Relaxed crystal structures

LiCo4B4 (P42/n), relaxed in r2SCAN:
{"group": "P4_2/n", "origin": 2, "cell": {"a": 6.645, "c": 3.84}, "sites": [["Li", "2a", 0.25, 0.25, 0.25], ["Co", "8g", 0.1209, 0.6228, 0.1363], ["B", "8g", 0.0703, 0.9273, 0.1422]]}

YMn4B4 (P2/c), relaxed in r2SCAN:
{"group": "P2/c", "cell": {"a": 7.087, "b": 3.943, "c": 9.944, "beta": 134.55}, "sites": [["Y", "2e", 0, 0.2189, 0.25], ["Mn", "4g", 0.2513, 0.1333, 0.1211], ["Mn", "4g", 0.4761, 0.3683, 0.862], ["B", "4g", 0.1259, 0.3603, 0.5761], ["B", "4g", 0.4893, 0.1329, 0.0642]]}

PrFe4B4 (P42/n), no spin, relaxed in r2SCAN:
{"group": "P4_2/n", "origin": 2, "cell": {"a": 7.052, "c": 3.775}, "sites": [["Pr", "2a", 0.25, 0.25, 0.25], ["Fe", "8g", 0.1187, 0.6389, 0.1444], ["B", "8g", 0.0492, 0.9147, 0.1454]]}

CaNi4B4 (P42/n), relaxed in r2SCAN:
{"group": "P4_2/n", "origin": 2, "cell": {"a": 7.048, "c": 3.762}, "sites": [["Ca", "2a", 0.25, 0.25, 0.25], ["Ni", "8g", 0.1096, 0.6386, 0.1439], ["B", "8g", 0.0485, 0.9181, 0.1462]]}

NaCo4B4 (P42/n), relaxed in r2SCAN:
{"group": "P4_2/n", "origin": 2, "cell": {"a": 6.784, "c": 3.808}, "sites": [["Na", "2a", 0.25, 0.25, 0.25], ["Co", "8g", 0.1201, 0.6267, 0.1369], ["B", "8g", 0.0617, 0.9202, 0.1423]]}
